Relaxed structures: I4/mmm In(110) on Ia-3 In2O3(100)

9 cells of In(110) on 1 of In2O3(100), with [1-1-1] along [001]; the film is strained by +2.3% and +1.4% in the plane and −3.1% along its normal. The learned potential PET-MAD placed the film on the substrate, for up to three pairs of terminations. DFT then relaxed up to 6 Å on each side of the interface, with the rest of the substrate held and the rest of the film rigid, and the same atoms of each slab alone.

The slab of Ia-3 In2O3(100) alone (64 In and 96 O atoms), relaxed in r2SCAN+rVV10:
160
Lattice="10.1503 0 0 0 10.1503 0 0 0 35.84" pbc="T T F"
O 9.063 6.175 6.735
In 9.81 7.582 7.943
In 8.007 5.124 8.152
In 4.911 7.549 8.261
O 1.586 8.314 8.386
In 2.464 0.05 8.475
O 6.762 7.004 8.495
O 3.758 1.6 8.84
O 9.254 3.575 8.95
O 6.848 0.972 9.034
O 3.711 6.112 9.041
O 8.887 9.05 9.031
O 6.502 4.15 9.223
O 4.014 9.008 9.341
O 1.096 1.173 9.485
O 9.12 6.37 9.614
In 7.719 2.528 10.061
In 5.231 0.528 10.175
In 2.558 7.486 10.289
In 7.685 7.775 10.338
In 2.567 2.405 10.406
In 5.186 5.231 10.374
In 10.044 4.728 10.486
In 10.078 9.917 10.459
O 9.011 1.278 11.349
O 3.969 3.799 11.277
O 1.167 6.225 11.296
O 6.163 8.992 11.256
O 1.588 8.976 11.541
O 1.238 3.496 11.649
O 6.661 6.248 11.594
O 3.58 1.018 11.656
O 6.303 1.668 11.717
O 8.538 3.937 11.72
O 3.912 6.586 11.742
O 8.939 8.676 11.874
In 7.537 0.091 12.519
In 2.576 5.068 12.528
In 5.429 7.638 12.825
In 4.767 2.494 12.876
In 9.784 2.545 12.874
In 0.34 7.61 12.857
In 7.593 5.089 13.192
In 2.547 10.12 13.182
O 8.582 1.111 14.045
O 1.201 1.568 13.955
O 6.276 3.507 13.955
O 3.507 3.964 14.045
O 1.568 6.186 14.045
O 8.949 6.643 13.955
O 3.874 8.582 13.955
O 6.643 9.04 14.045
O 3.964 1.201 14.412
O 9.04 3.874 14.412
O 6.186 6.276 14.412
O 1.111 8.949 14.412
In 0 0.34 15.382
In 2.538 2.538 15.382
In 7.613 2.538 15.382
In 5.075 4.735 15.382
In 0 5.415 15.382
In 2.538 7.613 15.382
In 7.613 7.613 15.382
In 5.075 9.81 15.382
O 6.186 1.201 16.351
O 1.111 3.874 16.351
O 3.964 6.276 16.351
O 9.04 8.949 16.351
O 1.568 1.111 16.718
O 6.643 3.964 16.718
O 8.582 6.186 16.718
O 3.507 9.04 16.718
O 8.949 1.568 16.809
O 3.874 3.507 16.809
O 1.201 6.643 16.809
O 6.276 8.582 16.809
In 7.613 0 17.579
In 2.538 5.075 17.579
In 0.34 2.538 17.919
In 5.415 2.538 17.919
In 4.735 7.613 17.919
In 9.81 7.613 17.919
In 2.538 0 18.26
In 7.613 5.075 18.26
O 3.874 1.568 19.03
O 8.949 3.507 19.03
O 6.276 6.643 19.03
O 1.201 8.582 19.03
O 6.643 1.111 19.12
O 1.568 3.964 19.12
O 3.507 6.186 19.12
O 8.582 9.04 19.12
O 1.111 1.201 19.487
O 6.186 3.874 19.487
O 9.04 6.276 19.487
O 3.964 8.949 19.487
In 5.075 0.34 20.457
In 2.538 2.538 20.457
In 7.613 2.538 20.457
In 0 4.735 20.457
In 5.075 5.415 20.457
In 2.538 7.613 20.457
In 7.613 7.613 20.457
In 0 9.81 20.457
O 9.04 1.201 21.427
O 3.964 3.874 21.427
O 1.111 6.276 21.427
O 6.186 8.949 21.427
O 3.507 1.111 21.794
O 8.582 3.964 21.794
O 6.643 6.186 21.794
O 1.568 9.04 21.794
O 6.276 1.568 21.884
O 1.201 3.507 21.884
O 3.874 6.643 21.884
O 8.949 8.582 21.884
In 7.604 0.032 22.667
In 2.559 5.061 22.656
In 4.719 2.509 23.02
In 9.812 2.543 22.991
In 0.367 7.61 22.973
In 5.388 7.656 22.966
In 7.581 5.089 23.316
In 2.611 10.059 23.329
O 1.213 1.48 23.97
O 6.241 3.567 24.08
O 1.612 6.215 24.12
O 3.85 8.483 24.101
O 3.489 3.899 24.247
O 8.913 6.662 24.189
O 6.577 9.126 24.176
O 8.559 1.186 24.287
O 1.134 8.877 24.491
O 3.993 1.159 24.579
O 8.984 3.931 24.552
O 6.188 6.352 24.561
In 0.073 0.238 25.391
In 0.109 5.432 25.357
In 7.582 7.752 25.443
In 2.474 2.363 25.517
In 7.581 2.659 25.545
In 4.964 4.918 25.457
In 4.915 9.619 25.672
In 2.438 7.639 25.797
O 1.047 3.792 26.221
O 9.024 9.008 26.342
O 6.128 1.151 26.496
O 3.655 5.997 26.611
O 1.249 1.118 26.819
O 6.422 4.031 26.787
O 3.292 9.198 26.791
O 0.916 6.571 26.887
O 6.382 8.552 26.997
O 8.559 1.849 27.433
O 3.39 3.136 27.356
In 7.664 10.113 27.38
In 5.243 2.601 27.602
In 2.159 5.015 27.681
In 0.327 2.589 27.891
O 1.062 4.004 29.095

The strained slab of I4/mmm In(110) alone (45 In atoms), relaxed in r2SCAN+rVV10:
45
Lattice="10.1503 0 0 0 10.1503 0 0 0 22.4" pbc="T T F"
In 0.967 0.808 6.439
In 4.354 0.801 6.419
In 7.739 0.799 6.444
In 0.976 4.184 6.433
In 4.352 4.205 6.442
In 7.725 4.165 6.421
In 0.962 7.571 6.438
In 4.356 7.564 6.44
In 7.733 7.58 6.432
In 2.676 2.49 8.831
In 6.044 2.496 8.833
In 9.434 2.501 8.839
In 2.66 5.88 8.846
In 6.064 5.88 8.837
In 9.423 5.868 8.818
In 2.671 9.264 8.827
In 6.045 9.268 8.836
In 9.436 9.259 8.845
In 0.988 0.812 11.207
In 4.371 0.812 11.207
In 7.754 0.812 11.207
In 0.988 4.196 11.207
In 4.371 4.196 11.207
In 7.754 4.196 11.207
In 0.988 7.579 11.207
In 4.371 7.579 11.207
In 7.754 7.579 11.207
In 2.68 2.497 13.47
In 6.063 2.497 13.47
In 9.447 2.497 13.47
In 2.68 5.88 13.47
In 6.063 5.88 13.47
In 9.447 5.88 13.47
In 2.68 9.263 13.47
In 6.063 9.263 13.47
In 9.447 9.263 13.47
In 0.988 0.81 15.755
In 4.372 0.81 15.755
In 7.755 0.81 15.755
In 0.988 4.193 15.755
In 4.372 4.193 15.755
In 7.755 4.193 15.755
In 0.988 7.577 15.755
In 4.372 7.577 15.755
In 7.755 7.577 15.755

The interface (109 In and 96 O atoms), relaxed in r2SCAN+rVV10:
205
Lattice="10.1503 0 0 0 10.1503 0 0 0 46.08" pbc="T T F"
O 6.409 3.886 6.856
O 8.836 6.259 6.855
In 5.575 2.577 8.064
In 7.619 5.078 8.087
In 9.663 7.572 8.064
In 2.544 0 8.616
O 3.721 1.761 8.758
O 1.368 8.387 8.755
O 6.556 1.081 9.122
O 8.963 3.626 9.098
O 6.267 6.527 9.095
O 8.681 9.07 9.119
O 1.162 1.143 9.602
O 3.92 9.009 9.608
O 6.185 3.774 9.706
O 9.039 6.376 9.703
In 7.704 2.471 10.367
In 7.526 7.684 10.365
In 5.189 0.315 10.469
In 2.545 2.448 10.519
In 5.3 5.39 10.547
In 2.536 7.704 10.52
In 10.041 9.839 10.469
In 9.93 4.764 10.551
O 3.901 3.886 11.383
O 1.177 6.267 11.385
O 9.044 1.218 11.469
O 6.186 8.935 11.469
O 1.169 3.529 11.722
O 3.909 6.622 11.723
O 3.561 1.08 11.775
O 1.516 9.072 11.775
O 6.309 1.545 11.926
O 8.54 3.906 11.902
O 6.691 6.246 11.9
O 8.921 8.608 11.926
In 2.538 5.075 12.631
In 7.613 0.001 12.685
In 4.769 2.532 12.988
In 9.796 2.534 13.006
In 0.306 7.62 12.989
In 5.43 7.617 13.005
In 2.538 0 13.349
In 7.613 5.076 13.378
O 1.201 1.568 14.107
O 6.276 3.507 14.107
O 8.949 6.643 14.107
O 3.874 8.582 14.107
O 8.582 1.111 14.197
O 3.507 3.964 14.197
O 1.568 6.186 14.197
O 6.643 9.04 14.197
O 3.964 1.201 14.564
O 9.04 3.874 14.564
O 6.186 6.276 14.564
O 1.111 8.949 14.564
In 0 0.34 15.534
In 2.538 2.538 15.534
In 7.613 2.538 15.534
In 5.075 4.735 15.534
In 0 5.415 15.534
In 2.538 7.613 15.534
In 7.613 7.613 15.534
In 5.075 9.81 15.534
O 6.186 1.201 16.503
O 1.111 3.874 16.503
O 3.964 6.276 16.503
O 9.04 8.949 16.503
O 1.568 1.111 16.87
O 6.643 3.964 16.87
O 8.582 6.186 16.87
O 3.507 9.04 16.87
O 8.949 1.568 16.96
O 3.874 3.507 16.96
O 1.201 6.643 16.96
O 6.276 8.582 16.96
In 7.613 0 17.731
In 2.538 5.075 17.731
In 0.34 2.538 18.071
In 5.415 2.538 18.071
In 4.735 7.613 18.071
In 9.81 7.613 18.071
In 2.538 0 18.412
In 7.613 5.075 18.412
O 3.874 1.568 19.182
O 8.949 3.507 19.182
O 6.276 6.643 19.182
O 1.201 8.582 19.182
O 6.643 1.111 19.272
O 1.568 3.964 19.272
O 3.507 6.186 19.272
O 8.582 9.04 19.272
O 1.111 1.201 19.639
O 6.186 3.874 19.639
O 9.04 6.276 19.639
O 3.964 8.949 19.639
In 5.075 0.34 20.609
In 2.538 2.538 20.609
In 7.613 2.538 20.609
In 0 4.735 20.609
In 5.075 5.415 20.609
In 2.538 7.613 20.609
In 7.613 7.613 20.609
In 0 9.81 20.609
O 9.04 1.201 21.578
O 3.964 3.874 21.578
O 1.111 6.276 21.578
O 6.186 8.949 21.578
O 3.507 1.111 21.945
O 8.582 3.964 21.945
O 6.643 6.186 21.945
O 1.568 9.04 21.945
O 6.276 1.568 22.036
O 1.201 3.507 22.036
O 3.874 6.643 22.036
O 8.949 8.582 22.036
In 7.616 0.015 22.804
In 2.549 5.071 22.767
In 4.742 2.53 23.143
In 9.816 2.512 23.142
In 0.344 7.628 23.137
In 5.396 7.635 23.131
In 7.606 5.066 23.482
In 2.542 10.143 23.485
O 1.205 1.543 24.271
O 6.289 3.488 24.338
O 3.506 3.956 24.307
O 1.61 6.213 24.29
O 8.958 6.643 24.345
O 3.865 8.59 24.281
O 6.623 9.072 24.326
O 8.577 1.108 24.378
O 3.995 1.179 24.716
O 9.041 3.866 24.678
O 6.188 6.286 24.683
O 1.085 8.96 24.724
In 0.102 5.342 25.534
In 5.061 4.747 25.626
In 7.589 7.684 25.634
In 0.001 0.333 25.747
In 2.564 2.494 25.656
In 2.506 7.648 25.694
In 5.082 9.817 25.733
In 7.633 2.525 25.757
O 1.147 3.836 26.586
O 3.929 6.254 26.624
O 9.009 8.913 26.739
O 6.191 1.232 26.816
O 4.003 3.472 26.963
O 1.062 6.598 26.974
O 6.278 8.552 27.044
O 1.585 1.115 27.082
O 8.987 1.593 27.121
O 3.535 8.954 27.079
In 2.526 5.059 27.736
In 7.617 0.011 27.982
In 7.534 5.083 27.953
In 9.603 7.367 28.242
In 4.785 7.493 28.232
In 0.438 2.586 28.279
In 4.814 2.157 28.428
In 2.74 0.098 28.619
O 2.227 3.601 29.205
O 2.985 6.379 29.365
In 1.562 7.918 30.103
In 9.164 4.259 30.337
In 6.107 3.838 30.401
In 2.951 4.743 30.837
In 7.943 9.818 30.805
In 0.449 1.091 30.96
In 5.192 8.255 30.978
In 5.249 1.069 31.81
In 8.04 7.07 31.834
In 0.58 5.916 32.225
In 8.065 2.367 32.32
In 5.355 5.726 32.537
In 2.575 2.348 32.578
In 2.601 9.105 32.558
In 0.751 0.725 34.745
In 4.135 0.725 34.745
In 7.518 0.725 34.745
In 0.751 4.108 34.745
In 4.135 4.108 34.745
In 7.518 4.108 34.745
In 0.751 7.492 34.745
In 4.135 7.492 34.745
In 7.518 7.492 34.745
In 2.444 2.409 37.008
In 5.827 2.409 37.008
In 9.211 2.409 37.008
In 2.444 5.792 37.008
In 5.827 5.792 37.008
In 9.211 5.792 37.008
In 2.444 9.175 37.008
In 5.827 9.175 37.008
In 9.211 9.175 37.008
In 0.752 0.722 39.294
In 4.136 0.722 39.294
In 7.519 0.722 39.294
In 0.752 4.105 39.294
In 4.136 4.105 39.294
In 7.519 4.105 39.294
In 0.752 7.489 39.294
In 4.136 7.489 39.294
In 7.519 7.489 39.294

The slab of Ia-3 In2O3(100) alone (64 In and 96 O atoms), relaxed in r2SCAN+rVV10:
160
Lattice="10.1503 0 0 0 10.1503 0 0 0 35.84" pbc="T T F"
O 6.409 3.886 6.703
O 8.836 6.259 6.702
In 5.575 2.577 7.911
In 7.619 5.078 7.934
In 9.663 7.572 7.911
In 2.544 0 8.463
O 3.721 1.761 8.605
O 1.368 8.387 8.602
O 8.963 3.626 8.945
O 6.267 6.527 8.942
O 6.556 1.081 8.969
O 8.681 9.07 8.966
O 1.162 1.143 9.449
O 9.039 6.376 9.549
O 3.92 9.009 9.455
O 6.185 3.774 9.553
In 7.704 2.471 10.214
In 7.526 7.684 10.212
In 5.189 0.315 10.316
In 10.041 9.839 10.316
In 2.545 2.448 10.366
In 9.93 4.764 10.398
In 5.3 5.39 10.394
In 2.536 7.704 10.367
O 3.901 3.886 11.23
O 1.177 6.267 11.232
O 9.044 1.218 11.316
O 6.186 8.935 11.316
O 3.561 1.08 11.622
O 1.169 3.529 11.569
O 3.909 6.622 11.57
O 1.516 9.072 11.621
O 8.54 3.906 11.749
O 6.691 6.246 11.747
O 6.309 1.545 11.773
O 8.921 8.608 11.773
In 7.613 0.001 12.532
In 2.538 5.075 12.478
In 4.769 2.532 12.835
In 0.306 7.62 12.836
In 9.796 2.534 12.852
In 5.43 7.617 12.852
In 2.538 0 13.196
In 7.613 5.076 13.225
O 8.582 1.111 14.044
O 1.201 1.568 13.954
O 6.276 3.507 13.954
O 3.507 3.964 14.044
O 1.568 6.186 14.044
O 8.949 6.643 13.954
O 3.874 8.582 13.954
O 6.643 9.04 14.044
O 3.964 1.201 14.411
O 9.04 3.874 14.411
O 6.186 6.276 14.411
O 1.111 8.949 14.411
In 0 0.34 15.381
In 2.538 2.538 15.381
In 7.613 2.538 15.381
In 5.075 4.735 15.381
In 0 5.415 15.381
In 2.538 7.613 15.381
In 7.613 7.613 15.381
In 5.075 9.81 15.381
O 6.186 1.201 16.35
O 1.111 3.874 16.35
O 3.964 6.276 16.35
O 9.04 8.949 16.35
O 1.568 1.111 16.717
O 6.643 3.964 16.717
O 8.582 6.186 16.717
O 3.507 9.04 16.717
O 8.949 1.568 16.807
O 3.874 3.507 16.807
O 1.201 6.643 16.807
O 6.276 8.582 16.807
In 7.613 0 17.578
In 2.538 5.075 17.578
In 0.34 2.538 17.918
In 5.415 2.538 17.918
In 4.735 7.613 17.918
In 9.81 7.613 17.918
In 2.538 0 18.258
In 7.613 5.075 18.258
O 3.874 1.568 19.029
O 8.949 3.507 19.029
O 6.276 6.643 19.029
O 1.201 8.582 19.029
O 6.643 1.111 19.119
O 1.568 3.964 19.119
O 3.507 6.186 19.119
O 8.582 9.04 19.119
O 1.111 1.201 19.486
O 6.186 3.874 19.486
O 9.04 6.276 19.486
O 3.964 8.949 19.486
In 5.075 0.34 20.456
In 2.538 2.538 20.456
In 7.613 2.538 20.456
In 0 4.735 20.456
In 5.075 5.415 20.456
In 2.538 7.613 20.456
In 7.613 7.613 20.456
In 0 9.81 20.456
O 9.04 1.201 21.425
O 3.964 3.874 21.425
O 1.111 6.276 21.425
O 6.186 8.949 21.425
O 3.507 1.111 21.792
O 8.582 3.964 21.792
O 6.643 6.186 21.792
O 1.568 9.04 21.792
O 6.276 1.568 21.883
O 1.201 3.507 21.883
O 3.874 6.643 21.883
O 8.949 8.582 21.883
In 7.613 0 22.646
In 2.537 5.075 22.613
In 4.72 2.53 22.99
In 9.843 2.534 23.006
In 0.355 7.62 22.989
In 5.382 7.617 23.006
In 2.537 0 23.309
In 7.612 5.075 23.364
O 1.228 1.543 24.056
O 3.461 3.908 24.091
O 1.614 6.242 24.091
O 3.846 8.607 24.055
O 8.634 1.087 24.199
O 6.59 9.063 24.199
O 6.237 3.522 24.265
O 8.987 6.628 24.264
O 3.967 1.213 24.522
O 1.107 8.938 24.522
O 8.96 3.89 24.608
O 6.264 6.26 24.608
In 4.851 4.759 25.444
In 0.223 5.391 25.443
In 0.109 0.319 25.522
In 7.618 2.434 25.47
In 7.606 7.716 25.47
In 4.965 9.831 25.522
In 2.621 2.47 25.622
In 2.453 7.681 25.621
O 1.073 3.745 26.252
O 4.002 6.406 26.251
O 6.26 1.114 26.365
O 8.964 9.036 26.365
O 1.48 1.083 26.868
O 3.868 3.635 26.895
O 1.205 6.516 26.895
O 3.594 9.068 26.868
O 8.789 1.762 27.229
O 6.435 8.389 27.229
In 7.612 0 27.421
In 0.483 2.579 27.915
In 2.536 5.075 27.936
In 4.59 7.572 27.915
O 1.302 3.893 29.126
O 3.77 6.259 29.126
